Relaxed point defects in CuLiAlGaS4 (I-4)

Each is one defect in a periodic cell, named by the atoms that it adds and removes. Nearby atoms may have rearranged, and its site needn't be the most stable one. Unless it was free, the lattice is the bulk crystal's, which may come from another functional.

One S vacancy (Al6Cu6Ga6Li6S23, charge +2), loosely relaxed in r2SCAN:
47
Lattice="2.6978 -8.0934 -5.2339 2.6978 8.0934 -5.2339 8.0934 -2.6978 5.2339" pbc="T T T"
Li 5.325 -2.75 -7.996
Li 5.318 2.772 -7.77
Ga 8.394 -0.494 -7.409
S 3.984 -4.054 -6.473
S 6.613 -1.387 -6.509
S 4.021 1.258 -6.546
Al 5.807 -4.892 -5.617
Cu 8.082 -2.717 -5.289
Al 5.34 0.016 -5.209
Al 10.834 0.019 -5.164
Cu 8.081 2.718 -5.225
Al 5.363 5.37 -5.237
S 12.024 -4.045 -3.964
S 9.498 -1.38 -3.996
S 6.714 1.327 -4.002
S 4.123 3.981 -3.978
S 4.077 -1.332 -3.929
S 6.721 -3.991 -3.849
Ga 5.473 2.669 -2.688
Li 8.103 -5.471 -2.581
Ga 10.741 -2.716 -2.623
Ga 5.366 -2.61 -2.571
Li 2.671 0.045 -2.588
Li 8.109 -0.022 -2.61
Ga 10.783 2.705 -2.616
S 9.474 -9.313 -1.276
S 4.076 -3.969 -1.272
S 9.426 -3.979 -1.275
S 1.326 -1.4 -1.261
S 9.47 1.409 -1.282
S 4.107 1.457 -1.266
S 6.733 3.983 -1.314
S 6.69 -6.862 -1.216
S 6.71 -1.373 -1.23
Cu 10.409 5.112 -0.34
Cu 10.762 -5.307 0.03
Al 8.087 -2.685 0.006
Cu 5.434 0.047 0.041
Cu 10.8 -0.015 -0.036
Al 8.085 2.677 -0.029
S 3.946 -1.277 1.232
S 9.411 -6.692 1.287
S 6.815 -4.081 1.251
S 9.4 -1.323 1.258
S 6.825 1.345 1.286
Li 5.439 -2.69 2.569
Ga 8.134 -0.001 2.575

One S vacancy (Al6Cu6Ga6Li6S23, charge -2), loosely relaxed in r2SCAN:
47
Lattice="2.6978 -8.0934 -5.2339 2.6978 8.0934 -5.2339 8.0934 -2.6978 5.2339" pbc="T T T"
Ga 7.588 0.291 -8.005
Li 5.47 -2.624 -7.931
S 4.013 -3.947 -6.66
S 4.055 1.229 -6.509
S 6.739 -1.409 -6.368
Al 5.104 -5.581 -5.408
Cu 3.557 -7.343 -5.275
Al 5.394 -0.102 -5.214
Al 10.789 0.017 -5.211
Cu 2.726 2.662 -5.238
Cu 8.041 -2.845 -5.147
S 6.498 -4.217 -4.021
S 12.06 -4.003 -3.994
S 6.703 1.33 -3.997
S 4.163 4.008 -4.006
S 4.053 -1.383 -3.905
S 9.506 -1.409 -3.947
Li 2.931 -5.684 -2.808
Ga 5.365 -2.8 -2.664
Ga 5.456 2.688 -2.652
Li 8.011 -5.449 -2.625
Ga 10.794 -2.742 -2.614
Li 8.088 -0.03 -2.613
Li 2.668 0.058 -2.553
S 4.045 -4.047 -1.285
S 9.423 -3.996 -1.265
S 6.681 -1.48 -1.298
S 9.467 1.413 -1.254
S 4.125 1.457 -1.344
S 6.753 3.981 -1.272
S 9.566 -9.35 -1.16
S 6.751 -6.872 -1.25
S 1.327 -1.354 -1.173
Cu 5.468 -5.427 -0.019
Cu 10.766 -5.433 0.014
Al 2.759 -2.674 0.005
Al 8.068 -2.706 0.005
Cu 5.311 -0.058 -0.036
Al 8.092 2.702 0.024
S 6.762 1.305 1.212
S 6.814 -4.057 1.319
S 3.881 -1.264 1.303
S 9.332 -1.31 1.263
S 9.412 -6.763 1.365
Ga 8.06 0.07 2.637
Ga 8.134 -5.366 2.683
Li 5.379 -2.567 2.661

One S vacancy (Al6Cu6Ga6Li6S23, charge +1, atomic moments summing to 0.6 μB), loosely relaxed in r2SCAN:
47
Lattice="2.6978 -8.0934 -5.2339 2.6978 8.0934 -5.2339 8.0934 -2.6978 5.2339" pbc="T T T"
Li 5.317 -2.726 -8.014
Li 5.357 2.704 -7.813
Ga 8.689 -0.848 -7.133
S 3.989 -4.033 -6.473
S 6.527 -1.377 -6.536
S 4.007 1.269 -6.528
Al 5.886 -4.767 -5.664
Cu 8.072 -2.717 -5.332
Cu 2.671 -2.617 -5.168
Al 5.329 -0.021 -5.223
S 11.996 -4.036 -3.969
S 9.493 -1.377 -3.969
S 6.702 1.318 -4.023
S 4.129 3.998 -3.99
S 4.054 -1.314 -3.88
S 6.739 -3.974 -3.825
Ga 5.474 2.665 -2.717
Li 8.094 -5.486 -2.56
Ga 10.73 -2.701 -2.601
Ga 5.363 -2.615 -2.562
Li 8.096 -0.013 -2.622
Li 2.658 0.068 -2.534
S 9.486 -9.307 -1.267
S 4.063 -3.987 -1.297
S 9.43 -3.986 -1.254
S 1.3 -1.416 -1.277
S 9.46 1.408 -1.288
S 4.109 1.51 -1.269
S 6.747 3.956 -1.333
S 6.678 -6.827 -1.231
S 6.728 -1.377 -1.238
Cu 10.401 5.106 -0.342
Al 8.083 -8.049 0.028
Cu 5.386 -5.369 -0.003
Al 2.69 -2.701 -0.016
Al 8.085 -2.689 0.015
Cu 10.793 0.001 -0.028
Cu 5.437 0.057 0.011
Al 8.077 2.67 -0.029
S 3.902 -1.221 1.13
S 9.401 -6.726 1.294
S 6.796 -4.061 1.265
S 9.399 -1.319 1.267
S 6.825 1.34 1.29
Li 5.381 -2.614 2.517
Ga 8.079 -5.395 2.599
Ga 8.137 0.005 2.593

One S vacancy (Al6Cu6Ga6Li6S23, charge -1, atomic moments summing to 0.6 μB), loosely relaxed in r2SCAN:
47
Lattice="2.6978 -8.0934 -5.2339 2.6978 8.0934 -5.2339 8.0934 -2.6978 5.2339" pbc="T T T"
Li 5.426 -2.657 -7.921
S 4.018 -4.009 -6.601
S 6.742 -1.341 -6.467
S 4.037 1.253 -6.533
Al 5.185 -5.528 -5.334
Cu 8.037 -2.768 -5.208
Al 5.39 -0.057 -5.248
Cu 2.709 2.67 -5.24
Cu 3.623 -7.398 -4.941
S 6.547 -4.149 -4.027
S 12.061 -3.999 -3.992
S 4.074 -1.382 -3.96
S 9.483 -1.386 -3.974
S 6.676 1.344 -3.99
S 4.146 4.001 -3.994
Ga 5.027 -7.997 -2.892
Li 2.789 -5.556 -2.789
Ga 5.376 -2.756 -2.669
Li 8.014 -5.437 -2.631
Ga 10.776 -2.725 -2.639
Li 2.682 0.006 -2.612
Li 8.088 -0.004 -2.616
Ga 5.415 2.678 -2.628
S 6.666 -6.901 -1.35
S 4.053 -4.047 -1.324
S 9.421 -3.985 -1.284
S 6.691 -1.46 -1.303
S 4.075 1.412 -1.308
S 6.724 3.961 -1.259
S 1.35 -1.343 -1.151
S 9.468 1.43 -1.248
S 9.647 -9.351 -1.067
Al 8.053 -8.073 -0.019
Cu 5.445 -5.441 -0.037
Cu 10.751 -5.417 -0.006
Al 2.757 -2.718 -0.006
Al 8.065 -2.704 -0.004
Cu 5.336 -0.057 -0.02
Al 8.085 2.697 0.037
S 6.772 1.291 1.243
S 9.345 -6.716 1.311
S 6.796 -4.06 1.297
S 3.96 -1.354 1.305
S 9.339 -1.322 1.264
Ga 8.072 0.038 2.639
Ga 8.111 -5.331 2.69
Li 5.45 -2.621 2.742

One Li vacancy (Al6Cu6Ga6Li5S24, charge -1), loosely relaxed in r2SCAN:
47
Lattice="2.6978 -8.0934 -5.2339 2.6978 8.0934 -5.2339 8.0934 -2.6978 5.2339" pbc="T T T"
Li 5.405 -2.693 -7.852
S 4.03 -4.119 -6.505
S 6.776 -1.27 -6.504
S 4.07 1.31 -6.543
Al 5.382 0.023 -5.262
Cu 2.729 2.668 -5.253
Cu 2.732 -8.067 -5.211
Al 5.368 -5.415 -5.2
Cu 8.093 -2.692 -5.226
S 6.672 -4.023 -3.967
S 12.073 -4.02 -3.965
S 4.119 -1.362 -3.981
S 9.522 -1.37 -3.971
S 6.676 1.37 -3.96
S 4.118 4.027 -3.969
S 4.085 -6.727 -3.922
Ga 5.376 -8.062 -2.642
Li 8.091 -5.394 -2.613
Ga 5.359 -2.723 -2.607
Ga 10.824 -2.663 -2.593
Li 2.696 -0.011 -2.621
Li 8.094 -0.011 -2.621
Ga 5.392 2.696 -2.621
S 9.465 -9.373 -1.275
S 6.73 -6.819 -1.261
S 4.032 -4.007 -1.316
S 9.475 -3.971 -1.271
S 1.323 -1.423 -1.264
S 6.715 -1.432 -1.272
S 4.06 1.425 -1.264
S 9.467 1.418 -1.271
S 6.722 3.974 -1.266
Al 8.122 -8.07 0.023
Cu 5.376 -5.369 -0.019
Cu 10.763 -5.415 0.026
Al 2.721 -2.723 -0.034
Al 8.093 -2.705 -0.006
Cu 5.39 -0.007 0.002
Al 8.107 2.702 -0.003
S 9.41 -6.764 1.311
S 6.821 -4.075 1.264
S 3.968 -1.333 1.265
S 9.373 -1.326 1.261
S 6.819 1.329 1.26
Ga 8.128 -5.426 2.591
Li 5.396 -2.699 2.607
Ga 8.097 0 2.62

One Ga vacancy (Al6Cu6Ga5Li6S24, charge -3), loosely relaxed in r2SCAN:
47
Lattice="2.6978 -8.0934 -5.2339 2.6978 8.0934 -5.2339 8.0934 -2.6978 5.2339" pbc="T T T"
Cu 5.401 -0.022 -10.44
Li 5.478 -2.827 -7.88
Ga 8.078 -0.06 -7.85
Li 5.374 2.709 -7.787
S 4.006 -4.148 -6.461
S 6.77 -1.338 -6.51
S 4.023 1.253 -6.478
Al 5.432 -5.494 -5.248
Cu 8.157 -2.753 -5.236
Al 5.508 0.035 -5.2
Al 10.786 -0.018 -5.237
Cu 8.044 2.629 -5.241
Cu 2.741 2.777 -5.229
Al 5.292 5.369 -5.202
S 6.641 -4.019 -3.951
S 4.122 -1.356 -3.996
S 6.657 1.373 -3.982
S 4.15 4.022 -3.99
S 4.079 -6.765 -3.899
S 12.118 -4.067 -3.905
S 9.528 -1.357 -3.931
Li 8.094 -5.404 -2.677
Li 8.026 0.079 -2.68
Ga 5.371 -2.683 -2.622
Ga 10.84 -2.698 -2.621
Li 2.793 0.093 -2.584
Ga 10.761 2.726 -2.613
Li 8.001 5.314 -2.574
S 9.463 -9.39 -1.271
S 6.75 -6.844 -1.305
S 9.453 -3.969 -1.288
S 4.058 -3.939 -1.268
S 1.335 -1.368 -1.335
S 6.711 -1.4 -1.267
S 9.453 1.442 -1.288
S 4.064 1.47 -1.252
S 6.729 3.946 -1.242
Cu 10.788 -5.389 0.005
Al 8.081 -2.678 -0.016
Cu 5.319 0.071 0
Al 8.066 2.782 -0.042
S 6.802 -4.069 1.221
S 9.378 -1.322 1.242
S 9.357 -6.721 1.269
S 3.961 -1.342 1.256
S 6.85 1.319 1.266
Ga 8.108 0.001 2.614

One Ga vacancy (Al6Cu6Ga5Li6S24, charge -2, atomic moments summing to 0.8 μB), loosely relaxed in r2SCAN:
47
Lattice="2.6978 -8.0934 -5.2339 2.6978 8.0934 -5.2339 8.0934 -2.6978 5.2339" pbc="T T T"
Cu 5.398 -0.022 -10.441
Li 5.479 -2.83 -7.871
Ga 8.077 -0.042 -7.853
Li 5.378 2.714 -7.807
S 4.015 -4.147 -6.463
S 6.774 -1.321 -6.503
S 4.022 1.264 -6.492
Cu 8.052 2.624 -5.26
Al 5.423 -5.491 -5.244
Cu 2.7 -2.695 -5.229
Cu 8.164 -2.743 -5.244
Al 5.481 0.043 -5.204
Al 10.796 -0.016 -5.237
Cu 2.713 2.786 -5.24
Al 5.315 5.364 -5.221
S 6.649 -4.027 -3.96
S 4.123 -1.353 -3.992
S 6.666 1.401 -4
S 4.146 3.991 -4.018
S 4.078 -6.769 -3.905
S 12.121 -4.058 -3.897
S 9.528 -1.367 -3.941
Li 8.095 -5.402 -2.666
Li 8.025 0.078 -2.662
Ga 5.384 -2.679 -2.635
Ga 10.829 -2.708 -2.612
Li 2.786 0.084 -2.589
Li 8.008 5.313 -2.566
S 9.463 -9.394 -1.27
S 6.748 -6.84 -1.298
S 9.452 -3.977 -1.281
S 4.07 -3.941 -1.285
S 1.335 -1.375 -1.32
S 6.712 -1.4 -1.269
S 9.444 1.452 -1.276
S 4.068 1.458 -1.244
S 6.719 3.935 -1.233
Al 8.082 -2.685 -0.016
Cu 5.311 0.059 0
Al 8.067 2.787 -0.011
S 6.803 -4.067 1.232
S 9.372 -1.326 1.248
S 9.357 -6.716 1.27
S 3.959 -1.344 1.258
S 6.847 1.32 1.276
Ga 8.073 -5.366 2.621
Ga 8.105 0.001 2.626

One Al vacancy (Al5Cu6Ga6Li6S24, charge -3), loosely relaxed in r2SCAN:
47
Lattice="2.6978 -8.0934 -5.2339 2.6978 8.0934 -5.2339 8.0934 -2.6978 5.2339" pbc="T T T"
Cu 5.392 -0.007 -10.442
Li 5.455 -2.631 -7.797
Ga 8.048 -0.11 -7.801
Li 5.359 2.613 -7.788
S 4.011 -4.122 -6.497
S 6.747 -1.237 -6.499
S 4.017 1.277 -6.469
Cu 8.017 -2.662 -5.325
Cu 2.733 2.692 -5.298
Al 5.416 -5.401 -5.243
Al 10.737 -0.002 -5.229
Al 5.414 5.355 -5.231
Cu 2.708 -2.673 -5.146
Cu 8.09 2.646 -5.129
S 4.149 -6.776 -3.98
S 6.663 -4.033 -3.964
S 4.128 -1.375 -3.994
S 9.469 -1.384 -3.997
S 6.66 1.353 -3.982
S 12.047 -4.009 -3.94
S 4.116 4.042 -3.95
Ga 5.273 -2.664 -2.683
Li 2.774 -0.062 -2.679
Li 8.03 0.046 -2.678
Ga 5.508 2.653 -2.697
Li 8.088 -5.382 -2.632
Li 8.071 5.383 -2.626
Ga 10.829 -2.561 -2.55
S 9.45 -9.369 -1.268
S 6.74 -6.815 -1.301
S 9.463 -3.978 -1.287
S 6.728 -1.456 -1.289
S 1.338 -1.428 -1.259
S 4.08 1.444 -1.297
S 9.453 1.444 -1.263
S 4.088 -4.02 -1.24
S 6.72 3.994 -1.242
Cu 5.418 0.006 -0.051
Al 8.111 -2.703 -0.027
Al 8.1 2.738 0.001
S 4.008 -1.326 1.221
S 9.355 -6.754 1.271
S 6.844 -4.056 1.276
S 9.373 -1.322 1.263
S 6.825 1.329 1.257
Ga 8.107 -5.405 2.621
Ga 8.104 -0.005 2.618

One Al vacancy (Al5Cu6Ga6Li6S24, charge -2, atomic moments summing to 0.8 μB), relaxed in r2SCAN:
47
Lattice="2.6978 -8.0934 -5.2339 2.6978 8.0934 -5.2339 8.0934 -2.6978 5.2339" pbc="T T T"
Cu 5.396 -0.006 -10.442
Li 5.436 -2.647 -7.803
Ga 8.056 -0.098 -7.807
Li 5.407 2.636 -7.801
S 4.011 -4.129 -6.497
S 6.762 -1.268 -6.502
S 4.016 1.31 -6.504
Cu 8.04 -2.662 -5.308
Al 5.413 -5.409 -5.242
Al 10.756 -0.008 -5.231
Al 5.406 5.376 -5.229
Cu 2.712 -2.686 -5.138
Cu 8.055 2.654 -5.129
S 4.148 -6.781 -3.972
S 6.668 -4.037 -3.964
S 4.103 -1.391 -3.978
S 9.481 -1.377 -3.981
S 6.632 1.357 -4.007
S 4.11 4.043 -3.956
S 12.056 -4.012 -3.942
Ga 5.304 -2.661 -2.679
Li 2.766 -0.036 -2.67
Li 8.021 0.051 -2.687
Ga 5.488 2.658 -2.695
Li 8.083 -5.395 -2.621
Ga 10.826 -2.605 -2.559
S 9.453 -9.378 -1.267
S 6.73 -6.822 -1.279
S 9.465 -3.984 -1.279
S 1.336 -1.417 -1.265
S 6.73 -1.441 -1.294
S 4.083 1.445 -1.295
S 9.451 1.432 -1.263
S 6.721 3.998 -1.257
S 4.095 -3.995 -1.237
Cu 10.822 -0.019 -0.072
Al 8.105 -2.696 -0.03
Cu 5.415 0.006 -0.046
Al 8.094 2.736 0.008
S 4.008 -1.323 1.227
S 9.367 -6.757 1.282
S 6.846 -4.063 1.267
S 9.367 -1.319 1.264
S 6.822 1.331 1.258
Ga 8.111 -5.401 2.625
Li 5.384 -2.706 2.598
Ga 8.093 -0.004 2.621

One interstitial S atom (Al6Cu6Ga6Li6S25, charge -2), loosely relaxed in r2SCAN:
49
Lattice="2.6978 -8.0934 -5.2339 2.6978 8.0934 -5.2339 8.0934 -2.6978 5.2339" pbc="T T T"
Li 5.362 2.604 -7.94
Li 5.418 -2.768 -7.773
S 3.976 -4.211 -6.555
S 6.803 -1.275 -6.51
S 3.993 1.232 -6.53
Al 5.411 -0.011 -5.27
Al 5.325 5.333 -5.328
Al 5.332 -5.439 -5.235
Cu 8.097 -2.723 -5.232
Cu 7.822 2.977 -4.996
Cu 3.072 7.754 -4.936
S 6.676 -4.089 -3.993
S 4.118 -1.399 -4.029
S 9.58 -1.422 -4.01
S 4.02 4.007 -4.034
S 12.137 -4.157 -3.915
S 6.528 1.395 -3.883
S 4.276 -6.828 -3.821
Ga 5.383 -2.75 -2.675
Ga 10.805 -2.782 -2.683
Li 2.697 0.034 -2.72
Li 8.125 0.007 -2.75
Li 8.069 -5.625 -2.64
Ga 5.309 2.782 -2.596
Ga 5.679 -8.01 -2.444
S 8.268 -7.937 -2.358
S 9.529 1.465 -1.463
S 3.994 -4.017 -1.368
S 1.387 -1.462 -1.407
S 6.723 -1.446 -1.383
S 6.754 4.127 -1.428
S 9.426 -4.037 -1.341
S 4.018 1.438 -1.299
S 9.889 -9.716 -0.8
S 6.372 -6.681 -0.702
Al 8.2 2.83 -0.239
Al 8.194 -8.166 -0.144
Cu 10.816 -5.422 -0.084
Al 8.083 -2.706 -0.084
Cu 5.404 -0.006 -0.113
Cu 10.706 -0.009 -0.085
S 7.009 1.421 0.859
S 3.875 -1.398 1.091
S 9.421 -6.743 1.184
S 9.303 -1.324 1.203
S 6.783 -3.914 1.302
Ga 8.137 -5.371 2.437
Li 5.536 -2.319 2.702
Ga 7.865 -0.167 2.675

One interstitial S atom (Al6Cu6Ga6Li6S25, charge -1, atomic moments summing to 0.7 μB), loosely relaxed in r2SCAN:
49
Lattice="2.6978 -8.0934 -5.2339 2.6978 8.0934 -5.2339 8.0934 -2.6978 5.2339" pbc="T T T"
Li 5.355 2.635 -7.918
Li 5.413 -2.767 -7.814
S 3.99 -4.177 -6.551
S 6.784 -1.296 -6.513
S 4 1.239 -6.536
Al 5.359 -5.416 -5.252
Al 5.406 -0.011 -5.272
Al 5.342 5.349 -5.316
Cu 8.095 -2.733 -5.244
Cu 7.837 2.948 -5.05
Cu 3.053 7.76 -4.965
S 6.691 -4.084 -3.987
S 4.123 -1.394 -4.03
S 9.549 -1.411 -4.001
S 4.053 4.004 -4.034
S 4.221 -6.79 -3.872
S 12.119 -4.121 -3.938
S 6.582 1.378 -3.913
Ga 10.79 -2.764 -2.662
Ga 5.395 -2.736 -2.681
Li 2.711 0.031 -2.72
Li 8.108 -0.009 -2.697
Li 8.096 -5.619 -2.648
Ga 5.339 2.757 -2.615
Ga 5.556 -8.044 -2.489
S 8.3 -7.997 -2.211
S 3.995 -3.988 -1.37
S 1.394 -1.462 -1.407
S 6.712 -1.443 -1.357
S 9.521 1.445 -1.427
S 6.752 4.09 -1.406
S 9.426 -4.032 -1.334
S 4.031 1.437 -1.31
S 9.893 -9.728 -0.88
S 6.383 -6.628 -0.885
Al 8.185 2.797 -0.212
Cu 10.811 -5.407 -0.074
Al 8.082 -2.706 -0.073
Cu 5.393 0.003 -0.093
Cu 10.732 -0.017 -0.073
Al 8.187 -8.171 -0.049
S 6.983 1.4 0.929
S 3.876 -1.357 1.122
S 9.411 -6.728 1.202
S 9.326 -1.331 1.203
S 6.78 -3.954 1.285
Ga 8.114 -5.379 2.471
Ga 7.946 -0.1 2.64
Li 5.498 -2.397 2.685

One interstitial S atom (Al6Cu6Ga6Li6S25, charge -3, atomic moments summing to 0.7 μB), loosely relaxed in r2SCAN:
49
Lattice="2.6978 -8.0934 -5.2339 2.6978 8.0934 -5.2339 8.0934 -2.6978 5.2339" pbc="T T T"
Li 5.478 -2.733 -7.77
S 4.013 1.226 -6.572
S 4.099 -4.169 -6.484
S 6.831 -1.228 -6.479
Cu 2.759 -2.726 -5.294
Al 5.408 0.005 -5.265
Al 5.396 -5.442 -5.201
Cu 8.09 -2.716 -5.216
Cu 7.791 3.071 -4.975
Cu 3.052 7.753 -4.907
S 4.009 4.006 -4.076
S 4.14 -1.385 -4.001
S 9.569 -1.411 -3.992
S 12.109 -4.194 -3.916
S 6.749 -4.115 -3.942
S 6.518 1.43 -3.9
S 4.355 -6.873 -3.82
Li 2.663 -5.564 -2.836
Li 8.104 0.022 -2.783
Ga 5.412 -2.775 -2.68
Ga 10.798 -2.796 -2.691
Li 2.674 0.021 -2.698
Ga 5.283 2.802 -2.612
Li 8.064 -5.715 -2.547
S 8.096 -8.101 -2.385
Ga 5.773 -7.957 -2.358
S 3.986 -4.095 -1.473
S 9.477 1.469 -1.466
S 1.342 -1.475 -1.407
S 6.755 -1.458 -1.403
S 6.733 4.152 -1.446
S 9.446 -4.055 -1.329
S 4.022 1.438 -1.323
S 9.87 -9.648 -0.695
S 6.44 -6.552 -0.599
Al 2.641 -2.829 -0.194
Al 8.124 2.814 -0.23
Al 8.163 -8.126 -0.139
Al 8.125 -2.684 -0.079
Cu 5.366 -0.073 -0.135
Cu 10.71 -0.007 -0.128
S 6.87 1.462 0.85
S 3.876 -1.509 0.952
S 9.409 -6.711 1.196
S 9.365 -1.327 1.179
S 6.789 -3.839 1.324
Ga 8.09 -5.354 2.431
Li 5.51 -2.329 2.697
Ga 7.874 -0.11 2.706

One interstitial Ga atom (Al6Cu6Ga7Li6S24, charge +3), loosely relaxed in r2SCAN:
49
Lattice="2.6978 -8.0934 -5.2339 2.6978 8.0934 -5.2339 8.0934 -2.6978 5.2339" pbc="T T T"
Li 5.351 2.723 -7.856
Li 6.697 -3.549 -6.672
S 3.997 -4.109 -6.639
S 6.7 -1.24 -6.575
S 3.968 1.364 -6.438
Al 5.359 -5.493 -5.2
Al 5.35 0.009 -5.249
Cu 8.121 -2.449 -5.129
S 6.63 -3.991 -4.096
S 12.032 -4.049 -4.079
S 6.721 1.369 -4.055
S 4.028 -6.774 -3.977
S 4.075 -1.373 -4.027
S 9.617 -1.344 -3.971
S 4.231 4.046 -3.987
Ga 2.161 4.778 -3.398
Li 8.023 -5.373 -2.7
Ga 5.358 -2.677 -2.677
Li 2.648 -0.023 -2.713
Li 8.096 -0.041 -2.693
Ga 5.393 -8.064 -2.648
Ga 5.503 2.488 -2.587
Ga 10.756 -2.638 -2.509
S 6.703 -1.406 -1.356
S 9.425 1.467 -1.364
S 9.423 -9.4 -1.293
S 6.701 -6.783 -1.309
S 4.053 -3.964 -1.319
S 9.427 -4.003 -1.338
S 1.289 -1.395 -1.339
S 3.998 1.387 -1.326
S 6.606 4.038 -1.326
Al 7.964 2.687 -0.159
Al 8.105 -8.032 -0.06
Cu 10.782 -5.372 -0.075
Cu 5.412 -5.346 -0.057
Al 8.047 -2.701 -0.092
Al 2.767 -2.558 -0.145
Cu 5.382 -0.01 -0.07
Cu 10.659 0.151 0.101
S 9.417 -6.707 1.198
S 6.795 -4.041 1.215
S 3.975 -1.28 1.234
S 9.327 -1.319 1.212
S 6.75 1.347 1.191
Ga 8.109 -5.368 2.499
Li 5.363 -2.695 2.537
Ga 7.921 -0.096 2.493
Cu 8.083 -2.701 5.165

One interstitial Ga atom (Al6Cu6Ga7Li6S24, charge +1), relaxed in r2SCAN:
49
Lattice="2.6978 -8.0934 -5.2339 2.6978 8.0934 -5.2339 8.0934 -2.6978 5.2339" pbc="T T T"
Li 4.538 -1.961 -6.935
S 4.126 1.245 -6.576
S 6.784 -1.306 -6.54
S 3.918 -4.219 -6.364
Cu 8.123 -2.705 -5.283
Al 5.452 -5.444 -5.218
Al 5.536 0.058 -5.227
S 4.184 -1.355 -4.067
S 4.368 3.89 -4.113
S 4.145 -6.801 -3.995
S 6.73 -4.033 -4.018
S 12.05 -3.88 -3.982
S 9.452 -1.308 -4.012
S 6.808 1.382 -3.964
Ga 2.05 4.269 -3.679
Ga 5.409 -8.133 -2.666
Li 2.743 -5.386 -2.705
Ga 5.448 -2.699 -2.698
Ga 10.729 -2.574 -2.673
Li 2.725 -0.034 -2.687
Li 8.096 -5.386 -2.632
Li 8.122 0.001 -2.591
Ga 5.525 2.649 -2.575
S 4.113 -3.967 -1.374
S 9.413 -9.424 -1.292
S 6.721 -6.818 -1.335
S 9.488 -3.947 -1.324
S 1.338 -1.411 -1.311
S 6.728 -1.41 -1.317
S 4.076 1.413 -1.341
S 9.52 1.426 -1.322
S 6.789 3.961 -1.246
Al 8.072 -8.078 -0.053
Cu 5.423 -5.372 -0.084
Al 2.783 -2.66 -0.11
Al 8.074 -2.71 -0.058
Cu 10.825 -0.168 -0.129
Cu 5.387 -0.001 -0.052
Cu 10.723 -5.351 0.034
Cu 0.035 0.028 -0.047
Al 8.14 2.669 0.041
S 9.364 -6.73 1.235
S 6.813 -4.069 1.213
S 9.357 -1.364 1.241
S 4.013 -1.34 1.226
S 6.763 1.317 1.247
Ga 8.107 -5.374 2.551
Li 5.383 -2.74 2.563
Ga 7.995 -0.056 2.593

One interstitial Ga atom (Al6Cu6Ga7Li6S24, charge +2, atomic moments summing to 0.8 μB), relaxed in r2SCAN:
49
Lattice="2.6978 -8.0934 -5.2339 2.6978 8.0934 -5.2339 8.0934 -2.6978 5.2339" pbc="T T T"
Li 6.61 -3.555 -6.765
S 6.729 -1.244 -6.575
S 3.978 -4.134 -6.524
S 3.983 1.346 -6.475
Al 5.368 0.005 -5.273
Al 5.348 -5.479 -5.196
Cu 8.128 -2.504 -5.179
S 6.641 -3.99 -4.082
S 4.053 -6.784 -3.967
S 12.039 -3.96 -4.042
S 4.087 -1.349 -4.019
S 9.554 -1.313 -3.957
S 6.738 1.335 -4.043
S 4.258 4.017 -4.002
Ga 1.945 4.584 -3.562
Ga 5.406 -8.083 -2.653
Li 8.049 -5.357 -2.693
Ga 5.37 -2.671 -2.681
Li 2.665 -0.007 -2.678
Ga 5.511 2.553 -2.651
Li 2.659 -5.37 -2.636
Ga 10.77 -2.645 -2.572
Li 8.095 -0.016 -2.636
S 9.432 1.5 -1.362
S 9.405 -9.396 -1.291
S 6.715 -6.786 -1.327
S 4.067 -3.966 -1.332
S 9.437 -3.975 -1.328
S 1.308 -1.397 -1.311
S 6.697 -1.401 -1.334
S 4.025 1.435 -1.336
S 6.631 4.035 -1.321
Cu 5.4 -5.369 -0.067
Al 8.044 -2.702 -0.075
Al 2.761 -2.609 -0.103
Cu 5.382 0.03 -0.074
Al 8.001 2.746 -0.097
Al 8.085 -8.038 -0.043
Cu 10.776 -5.355 -0.05
Cu 10.678 0.072 0.024
S 9.394 -6.696 1.212
S 6.783 -4.049 1.212
S 3.992 -1.284 1.222
S 9.316 -1.344 1.237
S 6.766 1.358 1.207
Ga 8.109 -5.347 2.516
Li 5.365 -2.697 2.543
Ga 7.957 -0.068 2.55
Cu 8.088 -2.679 5.169

One interstitial Al atom (Al7Cu6Ga6Li6S24, charge +3), loosely relaxed in r2SCAN:
49
Lattice="2.6978 -8.0934 -5.2339 2.6978 8.0934 -5.2339 8.0934 -2.6978 5.2339" pbc="T T T"
Li 5.392 -2.73 -7.853
Ga 8.077 -0.018 -7.855
Li 5.37 2.713 -7.821
S 3.934 -4.071 -6.52
S 6.772 -1.346 -6.54
S 4.043 1.271 -6.49
Al 5.418 -0.044 -5.295
Cu 2.738 2.69 -5.252
Al 5.142 -5.389 -5.208
Cu 8.072 -2.681 -5.219
Al 10.756 -0.022 -5.197
Al 8.091 -5.382 -5.117
S 6.647 -4.134 -3.969
S 4.16 -1.416 -3.996
S 9.5 -1.435 -3.958
S 6.726 1.316 -4.026
S 4.096 4.084 -4.035
S 4.033 -6.804 -3.935
S 12.138 -4.001 -3.938
Ga 5.409 2.697 -2.921
Li 2.664 -0.057 -2.751
Li 8.144 -0.006 -2.651
Ga 10.813 -2.694 -2.592
Ga 5.322 -2.539 -2.45
Li 8.081 -5.385 -2.266
S 9.392 -9.431 -1.253
S 4.094 -3.975 -1.262
S 1.339 -1.376 -1.321
S 6.779 -1.35 -1.251
S 9.537 1.382 -1.332
S 4.061 1.536 -1.273
S 6.726 3.872 -1.277
S 6.675 -6.868 -1.234
S 9.498 -3.927 -1.204
Al 2.704 -2.644 -0.064
Cu 5.42 -5.382 -0.001
Al 8.1 -2.683 0.044
Cu 5.419 -0.002 0.019
Al 8.354 2.689 -0.016
Cu 10.743 -5.39 0.051
S 3.976 -1.29 1.235
S 9.374 -6.755 1.263
S 6.81 -4.065 1.268
S 9.364 -1.245 1.265
S 6.839 1.454 1.25
Li 5.404 -2.647 2.516
Ga 8.138 -5.383 2.571
Ga 8.115 -0.151 2.763
Cu 8.093 -2.711 5.195
